Relaxed structures: Pm-3m CoAl(110) on P63mc CdS(11-20)

9 cells of CoAl(110) on 2 of CdS(11-20), with [1-1-2] along [0001]; the film is strained by −1.8% and −2.0% in the plane and +0.8% along its normal. The learned potential PET-MAD placed the film on the substrate, for up to three pairs of terminations. DFT then relaxed up to 6 Å on each side of the interface, with the rest of the substrate held and the rest of the film rigid, and the same atoms of each slab alone.

The interface (54 Al, 36 Cd, 54 Co and 36 S atoms), relaxed in r2SCAN+rVV10:
180
Lattice="6.7608 0 0 0 14.3734 0 0 0 43.2" pbc="T T F"
S 0.743 2.268 7.129
S 4.123 4.918 7.133
S 0.743 9.455 7.129
S 4.123 12.104 7.133
Cd 3.047 2.802 7.747
Cd 6.428 4.382 7.747
Cd 3.047 9.989 7.747
Cd 6.428 11.569 7.747
Cd 6.753 1.165 9.25
S 0.806 5.948 9.35
Cd 3.371 6.02 9.254
Cd 6.753 8.352 9.25
S 0.806 13.135 9.35
Cd 3.371 13.207 9.254
S 4.187 1.238 9.35
S 4.187 8.425 9.35
S 0.809 2.373 11.372
Cd 3.357 2.417 11.443
S 4.19 4.813 11.373
Cd 6.738 4.767 11.443
S 0.809 9.56 11.372
Cd 3.357 9.604 11.443
S 4.19 11.999 11.373
Cd 6.738 11.954 11.443
Cd 0.003 1.198 13.469
S 4.223 1.198 13.469
S 0.842 5.989 13.469
Cd 3.383 5.989 13.469
Cd 0.003 8.384 13.469
S 4.223 8.384 13.469
S 0.842 13.176 13.469
Cd 3.383 13.176 13.469
S 0.842 2.396 15.544
Cd 3.383 2.396 15.544
Cd 0.003 4.791 15.544
S 4.223 4.791 15.544
S 0.842 9.582 15.544
Cd 3.383 9.582 15.544
Cd 0.003 11.978 15.544
S 4.223 11.978 15.544
Cd 0.003 1.198 17.618
S 4.223 1.198 17.618
S 0.842 5.989 17.618
Cd 3.383 5.989 17.618
Cd 0.003 8.384 17.618
S 4.223 8.384 17.618
S 0.842 13.176 17.618
Cd 3.383 13.176 17.618
Cd 3.305 2.482 19.59
Cd 6.629 11.924 19.584
S 0.79 2.4 19.703
Cd 0.046 4.806 19.708
S 4.279 4.792 19.692
Cd 3.282 9.514 19.666
S 0.774 9.579 19.748
S 4.087 11.914 19.716
S 4.096 1.089 21.514
S 1.111 6.205 21.545
S 4.417 8.291 21.591
Cd 3.017 13.155 21.61
S 0.484 13.149 21.698
Cd 6.611 1.244 21.783
Cd 3.653 5.851 21.901
Cd 0.176 8.553 22.061
Cd 3.187 1.81 23.676
S 0.612 2.436 23.836
Cd 6.144 12.309 23.766
Cd 0.687 5.515 23.855
Cd 3.744 8.693 23.901
S 3.675 4.458 24.128
S 1.062 10.005 24.069
S 3.227 13.144 24.195
Al 0.035 8.666 25.823
Co 2.491 0.027 25.938
Co 0.118 1.597 25.921
Co 4.504 3.208 25.934
Al 4.674 5.695 25.87
Co 0.172 11.131 25.944
Al 2.373 11.948 25.942
Co 4.668 12.833 25.89
Al 4.695 0.848 25.962
Al 0.079 3.983 26.007
Co 2.395 4.761 26.013
Al 2.345 7.167 25.998
Co 2.313 9.608 25.977
Al 4.628 10.383 26.003
Al 0.189 13.608 26.009
Al 2.304 2.398 26.112
Co 0.131 6.357 26.121
Co 4.57 8.008 26.127
Al 5.757 11.971 27.944
Co 5.769 0.007 27.989
Al 1.254 0.794 27.968
Co 3.509 1.595 28.016
Al 5.747 2.41 27.95
Co 1.232 3.205 28.04
Al 3.501 4.011 27.991
Co 5.734 4.795 28.018
Al 1.251 5.586 28.016
Co 3.498 6.391 28.025
Al 5.74 7.189 28.018
Co 1.221 7.986 28.011
Al 3.467 8.792 28.013
Co 5.746 9.58 28.005
Al 1.223 10.362 27.983
Co 3.483 11.182 27.988
Co 1.261 12.76 27.988
Al 3.515 13.571 27.956
Al 4.628 0.796 30.008
Co 0.115 1.595 29.992
Al 2.368 2.394 30.015
Co 4.619 3.186 30.001
Al 0.102 3.994 30.016
Co 2.363 4.788 30.019
Al 4.615 5.588 30.014
Co 0.109 6.389 30.022
Al 2.363 7.188 30.006
Co 4.617 7.989 30.022
Al 0.11 8.788 30.009
Co 2.364 9.588 30.012
Al 4.624 10.383 29.998
Co 0.114 11.185 29.999
Al 2.371 11.976 30.005
Co 4.627 12.778 29.984
Al 0.121 13.572 29.999
Co 2.375 14.37 29.989
Co 5.747 0 32.012
Al 1.239 0.798 32.025
Co 3.494 1.597 32.012
Al 5.746 2.395 32.025
Co 1.24 3.194 32.012
Al 3.493 3.992 32.025
Co 5.747 4.791 32.012
Al 1.239 5.59 32.025
Co 3.494 6.388 32.012
Al 5.746 7.187 32.025
Co 1.24 7.985 32.012
Al 3.493 8.784 32.025
Co 5.747 9.582 32.012
Al 1.239 10.381 32.025
Co 3.494 11.179 32.012
Al 5.746 11.978 32.025
Co 1.24 12.776 32.012
Al 3.493 13.575 32.025
Co 2.367 0 33.986
Al 4.62 0.799 34.028
Co 0.113 1.597 33.986
Al 2.366 2.396 34.028
Co 4.62 3.194 33.986
Al 0.113 3.993 34.028
Co 2.367 4.791 33.986
Al 4.62 5.59 34.028
Co 0.113 6.388 33.986
Al 2.366 7.187 34.028
Co 4.62 7.985 33.986
Al 0.113 8.784 34.028
Co 2.367 9.582 33.986
Al 4.62 10.381 34.028
Co 0.113 11.179 33.986
Al 2.366 11.978 34.028
Co 4.62 12.776 33.986
Al 0.113 13.575 34.028
Co 5.751 0.004 35.933
Co 3.497 1.601 35.933
Co 1.243 3.198 35.933
Co 5.751 4.795 35.933
Co 3.497 6.392 35.933
Co 1.243 7.989 35.933
Co 5.751 9.586 35.933
Co 3.497 11.183 35.933
Co 1.243 12.78 35.933
Al 1.243 0.804 36.114
Al 5.75 2.401 36.114
Al 3.497 3.998 36.114
Al 1.243 5.595 36.114
Al 5.75 7.192 36.114
Al 3.497 8.789 36.114
Al 1.243 10.386 36.114
Al 5.75 11.983 36.114
Al 3.497 13.58 36.114

The strained slab of Pm-3m CoAl(110) alone (54 Al and 54 Co atoms), relaxed in r2SCAN+rVV10:
108
Lattice="6.7608 0 0 0 14.3734 0 0 0 24" pbc="T T F"
Al 4.611 0.793 6.832
Al 2.358 2.39 6.832
Al 0.104 3.987 6.832
Al 4.611 5.584 6.832
Al 2.358 7.181 6.832
Al 0.104 8.778 6.832
Al 4.611 10.376 6.832
Al 2.358 11.973 6.832
Al 0.104 13.57 6.832
Co 0.104 1.592 7.053
Co 4.611 3.189 7.053
Co 2.358 4.786 7.053
Co 0.104 6.383 7.053
Co 4.611 7.98 7.053
Co 2.358 9.577 7.053
Co 0.104 11.174 7.053
Co 4.611 12.771 7.053
Co 2.358 14.368 7.053
Al 1.231 0.793 8.966
Co 3.484 1.591 8.991
Al 5.738 2.39 8.966
Co 1.231 3.188 8.991
Al 3.484 3.987 8.966
Co 5.738 4.786 8.991
Al 1.231 5.584 8.966
Co 3.484 6.383 8.991
Al 5.738 7.181 8.966
Co 1.231 7.98 8.991
Al 3.484 8.778 8.966
Co 5.738 9.577 8.991
Al 1.231 10.375 8.966
Co 3.484 11.174 8.991
Al 5.738 11.972 8.966
Co 1.231 12.771 8.991
Al 3.484 13.569 8.966
Co 5.738 14.368 8.991
Al 4.611 0.793 10.977
Co 0.104 1.592 10.992
Al 2.357 2.39 10.977
Co 4.611 3.189 10.992
Al 0.104 3.987 10.977
Co 2.357 4.786 10.992
Al 4.611 5.584 10.977
Co 0.104 6.383 10.992
Al 2.357 7.181 10.977
Co 4.611 7.98 10.992
Al 0.104 8.778 10.977
Co 2.357 9.577 10.992
Al 4.611 10.375 10.977
Co 0.104 11.174 10.992
Al 2.357 11.972 10.977
Co 4.611 12.771 10.992
Al 0.104 13.569 10.977
Co 2.357 14.368 10.992
Al 1.23 0.793 13.005
Co 3.485 1.592 12.991
Al 5.737 2.39 13.005
Co 1.231 3.189 12.991
Al 3.484 3.987 13.005
Co 5.738 4.786 12.991
Al 1.23 5.584 13.005
Co 3.485 6.383 12.991
Al 5.737 7.181 13.005
Co 1.231 7.98 12.991
Al 3.484 8.778 13.005
Co 5.738 9.577 12.991
Al 1.23 10.375 13.005
Co 3.485 11.174 12.991
Al 5.737 11.972 13.005
Co 1.231 12.771 12.991
Al 3.484 13.569 13.005
Co 5.738 14.368 12.991
Al 4.611 0.793 15.008
Co 0.104 1.592 14.966
Al 2.357 2.39 15.008
Co 4.611 3.189 14.966
Al 0.103 3.987 15.008
Co 2.357 4.786 14.966
Al 4.611 5.584 15.008
Co 0.104 6.383 14.966
Al 2.357 7.181 15.008
Co 4.611 7.98 14.966
Al 0.103 8.778 15.008
Co 2.357 9.577 14.966
Al 4.611 10.376 15.008
Co 0.104 11.174 14.966
Al 2.357 11.973 15.008
Co 4.611 12.771 14.966
Al 0.103 13.57 15.008
Co 2.357 14.368 14.966
Co 5.741 -0.001 16.913
Co 3.488 1.596 16.913
Co 1.234 3.193 16.913
Co 5.741 4.79 16.913
Co 3.488 6.387 16.913
Co 1.234 7.984 16.913
Co 5.741 9.581 16.913
Co 3.488 11.178 16.913
Co 1.234 12.775 16.913
Al 1.234 0.799 17.094
Al 5.741 2.396 17.094
Al 3.487 3.993 17.094
Al 1.234 5.59 17.094
Al 5.741 7.187 17.094
Al 3.487 8.784 17.094
Al 1.234 10.381 17.094
Al 5.741 11.978 17.094
Al 3.487 13.575 17.094
